Relaxed surfaces of CrMoO4 (I41md)

Miller indices refer to the conventional cell with roughly a = 6.4 Å, c = 6.2 Å. A slab's termination, or an adsorbate's site, needn't be the most stable one. Unless it was free, the lattice is the bulk crystal's, which may come from another functional.

A (100) slab (6 Cr, 6 Mo and 24 O atoms, net moment 24 μB), relaxed in r2SCAN+U:
36
Lattice="6.1661 0 0 0 6.4238 0 0 0 23.6228" pbc="T T F"
O 4.562 6.391 7.212
O 1.643 0.003 7.442
Mo 3.197 6.383 8.308
O 0.046 1.946 8.43
O 3.097 1.986 8.407
O 6.146 4.426 8.453
O 3.019 4.493 8.527
Cr 0.001 0.001 8.589
Cr 1.513 3.181 8.652
Mo 4.661 3.202 8.719
O 4.503 0.019 9.78
O 1.411 0.02 9.953
O 1.558 3.195 10.56
O 4.611 3.189 10.57
Mo 1.632 0 11.822
O 3.083 1.246 11.83
O 6.076 1.325 11.843
Mo 0.092 3.209 11.818
Cr 3.078 3.213 11.822
O 6.082 5.09 11.792
O 3.082 5.173 11.813
Cr 4.589 6.42 11.818
O 1.557 3.217 13.085
O 4.607 3.242 13.075
O 1.4 6.413 13.683
O 4.503 6.392 13.867
Mo 4.667 3.232 14.919
Cr 1.516 3.237 14.993
Cr 0.006 0.006 15.057
O 3.036 1.933 15.097
O 6.152 2.002 15.208
O 0.048 4.482 15.205
Mo 3.208 0.041 15.339
O 3.101 4.437 15.263
O 1.648 0.013 16.2
O 4.566 0.053 16.44

A (100) slab with OH added as an adsorbate (6 Cr, 1 H, 6 Mo and 25 O atoms, net moment 23 μB), relaxed in r2SCAN+U with the first 12 atoms held:
38
Lattice="6.1661 0 0 0 6.4238 0 0 0 23.6228" pbc="T T F"
O 4.566 0.041 5.947
O 1.647 0.002 6.187
Mo 3.206 0.04 7.046
O 3.102 4.438 7.137
O 6.152 2.001 7.178
O 0.049 4.481 7.179
Cr 0.004 0.004 7.328
O 3.03 1.932 7.273
Cr 1.516 3.239 7.392
Mo 4.666 3.225 7.464
O 4.5 6.399 8.519
O 1.402 6.417 8.7
O 1.588 3.213 9.29
O 4.61 3.23 9.305
O 3.077 1.237 10.567
O 6.057 1.335 10.551
Mo 0.157 3.206 10.554
Cr 3.072 3.197 10.552
O 6.067 5.077 10.576
O 3.076 5.165 10.569
Mo 1.622 6.414 10.571
Cr 4.579 6.412 10.554
O 1.564 3.202 11.824
O 4.614 3.212 11.817
O 1.367 0 12.425
O 4.491 6.423 12.614
Mo 4.658 3.212 13.588
Cr 6.139 0.003 13.814
O 3.145 1.965 13.911
O 6.089 1.981 13.906
O 6.09 4.448 13.906
O 3.137 4.464 13.918
Cr 1.519 3.22 13.984
Mo 3.227 0.005 14.103
O 1.65 6.42 14.921
O 4.566 6.422 15.209
O 1.562 3.192 15.828
H 1.433 4.064 16.217

A (100) slab with OH added as an adsorbate (6 Cr, 1 H, 6 Mo and 25 O atoms, net moment 23 μB), relaxed in r2SCAN+U with the first 12 atoms held:
38
Lattice="6.1661 0 0 0 6.4238 0 0 0 23.6228" pbc="T T F"
O 4.566 0.041 5.947
O 1.647 0.002 6.187
Mo 3.206 0.04 7.046
O 3.102 4.438 7.137
O 6.152 2.001 7.178
O 0.049 4.481 7.179
Cr 0.004 0.004 7.328
O 3.03 1.932 7.273
Cr 1.516 3.239 7.392
Mo 4.666 3.225 7.464
O 4.5 6.399 8.519
O 1.402 6.417 8.7
O 1.588 3.215 9.29
O 4.609 3.229 9.306
O 6.056 1.34 10.546
O 3.077 1.237 10.564
Mo 0.156 3.208 10.552
Cr 3.071 3.193 10.551
O 6.066 5.08 10.572
O 3.075 5.164 10.573
Mo 1.623 6.412 10.571
Cr 4.58 6.413 10.553
O 1.562 3.203 11.824
O 4.615 3.204 11.816
O 1.359 0.004 12.42
O 4.493 0.003 12.616
Mo 4.657 3.204 13.586
Cr 6.142 0 13.818
O 3.145 1.963 13.922
O 6.091 1.976 13.902
O 6.091 4.439 13.931
O 3.144 4.463 13.895
Cr 1.521 3.214 13.983
Mo 3.233 6.419 14.108
O 1.654 6.408 14.915
O 4.572 6.414 15.213
O 1.616 3.181 15.826
H 1.184 3.934 16.24

A (100) slab with O added as an adsorbate (6 Cr, 6 Mo and 25 O atoms, net moment 22 μB), relaxed in r2SCAN+U with the first 12 atoms held:
37
Lattice="6.1661 0 0 0 6.4238 0 0 0 23.6228" pbc="T T F"
O 4.566 0.041 5.947
O 1.647 0.002 6.187
Mo 3.206 0.04 7.046
O 3.102 4.438 7.137
O 6.152 2.001 7.178
O 0.049 4.481 7.179
Cr 0.004 0.004 7.328
O 3.03 1.932 7.273
Cr 1.516 3.239 7.392
Mo 4.666 3.225 7.464
O 4.5 6.399 8.519
O 1.402 6.417 8.7
O 1.587 3.213 9.289
O 4.61 3.227 9.305
Cr 3.07 3.191 10.55
O 3.078 1.235 10.564
O 6.056 1.338 10.551
Mo 0.159 3.206 10.555
O 6.066 5.079 10.572
O 3.075 5.163 10.57
Mo 1.623 6.41 10.571
Cr 4.579 6.41 10.551
O 1.565 3.208 11.823
O 4.612 3.202 11.817
O 1.364 0.004 12.421
O 4.489 6.417 12.617
Mo 4.66 3.214 13.584
Cr 6.145 6.422 13.818
O 3.146 1.963 13.925
O 6.096 1.98 13.91
O 3.138 4.45 13.927
O 6.094 4.445 13.899
Cr 1.519 3.214 14.026
Mo 3.233 0.007 14.108
O 1.653 6.42 14.913
O 4.573 6.418 15.21
O 1.528 3.196 15.757

A (100) slab (6 Cr, 6 Mo and 24 O atoms, net moment 24 μB), relaxed in r2SCAN+U with the first 12 atoms held:
36
Lattice="6.1661 0 0 0 6.4238 0 0 0 23.6228" pbc="T T F"
O 4.566 0.041 5.947
O 1.647 0.002 6.187
Mo 3.206 0.04 7.046
O 3.102 4.438 7.137
O 6.152 2.001 7.178
O 0.049 4.481 7.179
Cr 0.004 0.004 7.328
O 3.03 1.932 7.273
Cr 1.516 3.239 7.392
Mo 4.666 3.225 7.464
O 4.5 6.399 8.519
O 1.402 6.417 8.7
O 1.585 3.213 9.278
O 4.614 3.228 9.303
Mo 0.158 3.205 10.543
Cr 3.071 3.191 10.538
Cr 4.571 6.41 10.546
O 3.072 1.232 10.569
O 6.052 1.333 10.556
O 6.061 5.083 10.579
O 3.07 5.165 10.575
Mo 1.611 6.41 10.582
O 1.574 3.209 11.772
O 4.613 3.199 11.84
O 1.353 0.004 12.441
O 4.462 6.422 12.662
Mo 4.667 3.208 13.61
Cr 6.144 6.421 13.858
O 6.076 1.971 14.02
Cr 1.53 3.209 14.031
O 6.075 4.446 14.012
O 3.179 1.972 14.089
O 3.18 4.446 14.083
Mo 3.254 6.421 14.161
O 1.653 6.419 14.949
O 4.589 6.419 15.276

A (100) slab with O2H added as an adsorbate (6 Cr, 1 H, 6 Mo and 26 O atoms, net moment 23 μB), relaxed in r2SCAN+U with the first 12 atoms held:
39
Lattice="6.1661 0 0 0 6.4238 0 0 0 23.6228" pbc="T T F"
O 4.566 0.041 5.947
O 1.647 0.002 6.187
Mo 3.206 0.04 7.046
O 3.102 4.438 7.137
O 6.152 2.001 7.178
O 0.049 4.481 7.179
Cr 0.004 0.004 7.328
O 3.03 1.932 7.273
Cr 1.516 3.239 7.392
Mo 4.666 3.225 7.464
O 4.5 6.399 8.519
O 1.402 6.417 8.7
O 1.591 3.215 9.3
O 4.598 3.23 9.313
O 6.062 1.338 10.524
Cr 4.595 6.412 10.545
O 3.086 1.237 10.57
Mo 0.134 3.206 10.551
Cr 3.082 3.193 10.587
O 6.074 5.08 10.553
O 3.082 5.164 10.579
Mo 1.633 6.412 10.557
O 1.532 3.193 11.829
O 4.645 3.203 11.881
O 1.353 0.009 12.402
O 4.565 0.003 12.565
O 3.088 4.511 13.619
O 3.113 1.907 13.687
Mo 4.686 3.192 13.689
Cr 6.152 6.411 13.798
Cr 1.61 3.207 13.864
O 6.141 1.973 13.968
O 6.143 4.422 13.964
Mo 3.211 6.403 13.996
O 1.671 6.406 14.878
O 4.533 6.359 15.144
O 2.248 3.25 15.736
O 3.715 3.242 15.734
H 3.899 4.047 16.246

A (100) slab (6 Cr, 6 Mo and 24 O atoms, net moment 24 μB), relaxed in r2SCAN+U with the first 12 atoms held:
36
Lattice="6.1661 0 0 0 6.4238 0 0 0 23.6228" pbc="T T F"
O 4.566 0.041 5.947
O 1.647 0.002 6.187
Mo 3.206 0.04 7.046
O 3.102 4.438 7.137
O 6.152 2.001 7.178
O 0.049 4.481 7.179
Cr 0.004 0.004 7.328
O 3.03 1.932 7.273
Cr 1.516 3.239 7.392
Mo 4.666 3.225 7.464
O 4.5 6.399 8.519
O 1.402 6.417 8.7
O 1.558 3.22 9.3
O 4.609 3.236 9.311
O 6.075 1.33 10.54
Mo 1.63 -0.001 10.563
O 3.082 1.247 10.555
Mo 0.093 3.211 10.564
Cr 3.079 3.21 10.563
O 6.076 5.093 10.586
O 3.081 5.174 10.57
Cr 4.587 6.422 10.563
O 1.558 3.2 11.827
O 4.609 3.186 11.816
O 1.403 0.013 12.426
O 4.501 0.023 12.607
Cr 1.516 3.182 13.735
Mo 4.666 3.194 13.663
O 3.031 4.488 13.849
Cr 0.006 6.418 13.798
O 6.153 4.421 13.944
O 0.048 1.941 13.953
O 3.101 1.981 13.992
Mo 3.207 6.381 14.08
O 1.648 6.415 14.939
O 4.567 6.377 15.179

A (100) slab with OH added as an adsorbate (6 Cr, 1 H, 6 Mo and 25 O atoms, net moment 23 μB), relaxed in r2SCAN+U with the first 12 atoms held:
38
Lattice="6.1661 0 0 0 6.4238 0 0 0 23.6228" pbc="T T F"
O 4.566 0.041 5.947
O 1.647 0.002 6.187
Mo 3.206 0.04 7.046
O 3.102 4.438 7.137
O 6.152 2.001 7.178
O 0.049 4.481 7.179
Cr 0.004 0.004 7.328
O 3.03 1.932 7.273
Cr 1.516 3.239 7.392
Mo 4.666 3.225 7.464
O 4.5 6.399 8.519
O 1.402 6.417 8.7
O 1.559 3.217 9.308
O 4.613 3.223 9.318
Mo 1.647 6.407 10.547
O 3.092 1.237 10.551
O 6.08 1.331 10.551
Mo 0.084 3.207 10.579
Cr 3.102 3.191 10.588
O 6.082 5.09 10.574
O 3.097 5.163 10.562
Cr 4.6 6.415 10.551
O 1.568 3.234 11.799
O 4.614 3.193 11.917
O 1.42 0.004 12.406
O 4.528 0.015 12.566
Cr 0.012 0.05 13.744
O 3.041 1.956 13.748
Cr 1.561 3.253 13.672
O 0.057 2.018 13.804
Mo 4.716 3.271 13.831
O 3.091 4.515 13.821
O 0.033 4.496 13.856
Mo 3.208 0.06 14.012
O 1.654 0.035 14.891
O 4.565 0.096 15.126
O 4.514 3.023 15.688
H 4.514 2.164 16.125

A (100) slab with O added as an adsorbate (6 Cr, 6 Mo and 25 O atoms, net moment 22 μB), relaxed in r2SCAN+U with the first 12 atoms held:
37
Lattice="6.1661 0 0 0 6.4238 0 0 0 23.6228" pbc="T T F"
O 4.566 0.041 5.947
O 1.647 0.002 6.187
Mo 3.206 0.04 7.046
O 3.102 4.438 7.137
O 6.152 2.001 7.178
O 0.049 4.481 7.179
Cr 0.004 0.004 7.328
O 3.03 1.932 7.273
Cr 1.516 3.239 7.392
Mo 4.666 3.225 7.464
O 4.5 6.399 8.519
O 1.402 6.417 8.7
O 1.52 3.208 9.313
O 4.598 3.229 9.32
Mo 1.629 6.407 10.528
Cr 4.597 6.406 10.548
O 3.085 1.229 10.554
O 6.101 1.298 10.563
Mo 0.005 3.198 10.623
Cr 3.082 3.192 10.595
O 6.117 5.108 10.584
O 3.082 5.163 10.565
O 1.536 3.194 11.815
O 4.622 3.204 11.878
O 1.472 0.005 12.456
O 4.521 6.417 12.558
Cr 1.563 3.218 13.658
Cr 0.003 6.403 13.725
O 3.111 1.985 13.797
O 6.119 4.448 13.837
O 3.084 4.462 13.819
O 6.162 1.958 13.861
Mo 4.733 3.151 14.024
Mo 3.175 6.39 13.985
O 1.636 0.012 14.892
O 4.541 0.015 15.075
O 4.518 3.21 15.692

A (100) slab with O added as an adsorbate (6 Cr, 6 Mo and 25 O atoms, net moment 22 μB), relaxed in r2SCAN+U with the first 12 atoms held:
37
Lattice="6.1661 0 0 0 6.4238 0 0 0 23.6228" pbc="T T F"
O 4.566 0.041 5.947
O 1.647 0.002 6.187
Mo 3.206 0.04 7.046
O 3.102 4.438 7.137
O 6.152 2.001 7.178
O 0.049 4.481 7.179
Cr 0.004 0.004 7.328
O 3.03 1.932 7.273
Cr 1.516 3.239 7.392
Mo 4.666 3.225 7.464
O 4.5 6.399 8.519
O 1.402 6.417 8.7
O 1.422 3.212 9.311
O 4.637 3.226 9.307
O 3.102 1.245 10.535
Cr 3.067 3.193 10.518
O 3.098 5.154 10.542
Mo 1.648 6.411 10.544
O 6.118 1.317 10.564
O 6.125 5.101 10.59
Cr 4.61 6.411 10.553
Mo 0.023 3.205 10.761
O 4.681 3.206 11.736
O 1.535 3.205 11.828
O 1.448 0.006 12.408
O 4.541 0 12.565
Cr 1.563 3.212 13.738
Cr 0.041 0 13.764
O 3.124 4.461 13.848
O 0.052 1.981 13.891
O 3.125 1.964 13.851
O 0.053 4.443 13.886
Mo 3.254 0 14.031
Mo 4.711 3.213 14.305
O 1.693 0 14.889
O 4.602 6.423 15.133
O 4.636 3.216 15.964

A (100) slab with O2H added as an adsorbate (6 Cr, 1 H, 6 Mo and 26 O atoms, net moment 23 μB), relaxed in r2SCAN+U with the first 12 atoms held:
39
Lattice="6.1661 0 0 0 6.4238 0 0 0 23.6228" pbc="T T F"
O 4.566 0.041 5.947
O 1.647 0.002 6.187
Mo 3.206 0.04 7.046
O 3.102 4.438 7.137
O 6.152 2.001 7.178
O 0.049 4.481 7.179
Cr 0.004 0.004 7.328
O 3.03 1.932 7.273
Cr 1.516 3.239 7.392
Mo 4.666 3.225 7.464
O 4.5 6.399 8.519
O 1.402 6.417 8.7
O 1.558 3.21 9.309
O 4.623 3.23 9.314
O 3.09 1.234 10.54
O 3.087 5.162 10.55
Mo 1.642 6.411 10.547
Cr 4.589 6.41 10.547
O 6.071 1.323 10.567
Mo 0.101 3.204 10.595
Cr 3.096 3.193 10.574
O 6.087 5.086 10.59
O 1.588 3.191 11.824
O 4.601 3.205 11.879
O 1.451 0.014 12.42
O 4.455 0.003 12.574
O 6.149 4.473 13.643
Cr 6.154 0.004 13.709
O 6.15 1.963 13.721
Cr 1.464 3.22 13.745
Mo 4.651 3.215 13.772
O 3.054 1.97 13.925
O 3.051 4.455 13.927
Mo 3.185 0.002 14.048
O 1.609 6.409 14.905
O 4.559 6.419 15.123
O 5.13 3.317 15.692
O 0.381 3.296 15.918
H 0.483 4.097 16.454

A (100) slab with O2H added as an adsorbate (6 Cr, 1 H, 6 Mo and 26 O atoms, net moment 23 μB), relaxed in r2SCAN+U with the first 12 atoms held:
39
Lattice="6.1661 0 0 0 6.4238 0 0 0 23.6228" pbc="T T F"
O 4.566 0.041 5.947
O 1.647 0.002 6.187
Mo 3.206 0.04 7.046
O 3.102 4.438 7.137
O 6.152 2.001 7.178
O 0.049 4.481 7.179
Cr 0.004 0.004 7.328
O 3.03 1.932 7.273
Cr 1.516 3.239 7.392
Mo 4.666 3.225 7.464
O 4.5 6.399 8.519
O 1.402 6.417 8.7
O 1.557 3.203 9.31
O 4.613 3.223 9.32
Mo 1.645 6.407 10.542
Cr 4.597 6.401 10.548
O 3.097 1.228 10.553
O 6.074 1.318 10.563
Mo 0.08 3.202 10.59
Cr 3.104 3.187 10.59
O 6.095 5.083 10.567
O 3.089 5.154 10.554
O 1.571 3.178 11.795
O 4.633 3.213 11.939
O 1.432 6.422 12.41
O 4.501 6.379 12.558
O 3.04 1.908 13.735
Cr 1.522 3.191 13.661
O 0.044 4.439 13.699
Cr 6.161 6.384 13.723
O 0.007 1.945 13.884
Mo 4.675 3.171 13.868
O 3.044 4.437 13.862
Mo 3.178 6.396 13.998
O 1.628 6.411 14.886
O 4.544 0.015 15.103
O 5.043 3.728 15.712
O 4.246 2.57 16.013
H 4.895 1.864 16.201

A (100) slab with O2H added as an adsorbate (6 Cr, 1 H, 6 Mo and 26 O atoms, net moment 23 μB), relaxed in r2SCAN+U with the first 12 atoms held:
39
Lattice="6.1661 0 0 0 6.4238 0 0 0 23.6228" pbc="T T F"
O 4.566 0.041 5.947
O 1.647 0.002 6.187
Mo 3.206 0.04 7.046
O 3.102 4.438 7.137
O 6.152 2.001 7.178
O 0.049 4.481 7.179
Cr 0.004 0.004 7.328
O 3.03 1.932 7.273
Cr 1.516 3.239 7.392
Mo 4.666 3.225 7.464
O 4.5 6.399 8.519
O 1.402 6.417 8.7
O 1.543 3.213 9.314
O 4.624 3.234 9.317
O 3.09 1.235 10.53
Mo 1.642 6.414 10.537
Cr 4.591 6.413 10.545
O 6.083 1.317 10.568
Mo 0.079 3.205 10.612
Cr 3.093 3.195 10.585
O 6.099 5.097 10.602
O 3.087 5.166 10.555
O 1.582 3.186 11.846
O 4.59 3.194 11.86
O 1.484 0.034 12.433
O 4.465 0.025 12.559
O 6.107 4.507 13.605
Cr 6.164 0.004 13.688
O 6.13 1.939 13.745
Cr 1.504 3.239 13.76
Mo 4.741 3.208 13.809
O 3.082 4.465 13.93
Mo 3.176 0.005 14.025
O 3.101 2 13.972
O 1.599 6.41 14.888
O 4.568 6.416 15.086
O 5.205 3.369 15.729
O 0.498 3.349 15.86
H 0.631 4.173 16.354

A (100) slab with O2H added as an adsorbate (6 Cr, 1 H, 6 Mo and 26 O atoms, net moment 23 μB), relaxed in r2SCAN+U with the first 12 atoms held:
39
Lattice="6.1661 0 0 0 6.4238 0 0 0 23.6228" pbc="T T F"
O 4.566 0.041 5.947
O 1.647 0.002 6.187
Mo 3.206 0.04 7.046
O 3.102 4.438 7.137
O 6.152 2.001 7.178
O 0.049 4.481 7.179
Cr 0.004 0.004 7.328
O 3.03 1.932 7.273
Cr 1.516 3.239 7.392
Mo 4.666 3.225 7.464
O 4.5 6.399 8.519
O 1.402 6.417 8.7
O 1.575 3.211 9.308
O 4.602 3.222 9.317
O 6.072 1.334 10.536
O 6.08 5.08 10.55
Cr 4.605 6.409 10.544
O 3.094 1.233 10.566
Mo 0.107 3.205 10.564
Cr 3.092 3.189 10.597
O 3.094 5.16 10.569
Mo 1.646 6.406 10.55
O 1.54 3.209 11.823
O 4.629 3.204 11.908
O 1.386 6.414 12.395
O 4.592 6.409 12.551
O 3.093 1.891 13.616
Cr 1.624 3.202 13.748
O 3.091 4.512 13.659
Mo 4.729 3.206 13.766
Cr 0.024 6.418 13.776
O 0.043 1.978 13.928
O 0.044 4.434 13.933
Mo 3.237 6.416 13.974
O 1.697 0.022 14.89
O 4.564 0.008 15.111
O 4.031 3.149 15.622
O 2.605 3.159 15.806
H 2.478 2.311 16.264

A (100) slab (6 Cr, 6 Mo and 24 O atoms, net moment 24 μB), relaxed in r2SCAN+U with the first 12 atoms held:
36
Lattice="6.1661 0 0 0 6.4238 0 0 0 23.6228" pbc="T T F"
O 4.566 0.041 5.947
O 1.647 0.002 6.187
Mo 3.206 0.04 7.046
O 3.102 4.438 7.137
O 6.152 2.001 7.178
O 0.049 4.481 7.179
Cr 0.004 0.004 7.328
O 3.03 1.932 7.273
Cr 1.516 3.239 7.392
Mo 4.666 3.225 7.464
O 4.5 6.399 8.519
O 1.402 6.417 8.7
O 1.556 3.211 9.3
O 4.607 3.218 9.311
O 3.082 1.226 10.561
O 6.068 1.324 10.561
Mo 0.09 3.202 10.563
Cr 3.077 3.175 10.563
O 6.083 5.089 10.565
O 3.08 5.153 10.565
Mo 1.629 6.398 10.563
Cr 4.586 6.402 10.563
O 1.556 3.208 11.826
O 4.608 3.215 11.815
O 1.402 -0.001 12.426
O 4.5 6.405 12.607
Cr 1.516 3.243 13.734
Mo 4.666 3.23 13.662
Cr 0.005 0.008 13.798
O 3.03 1.937 13.856
O 0.048 4.485 13.944
O 6.152 2.005 13.951
O 3.101 4.443 13.986
Mo 3.207 0.045 14.08
O 1.648 0.004 14.939
O 4.567 0.044 15.18
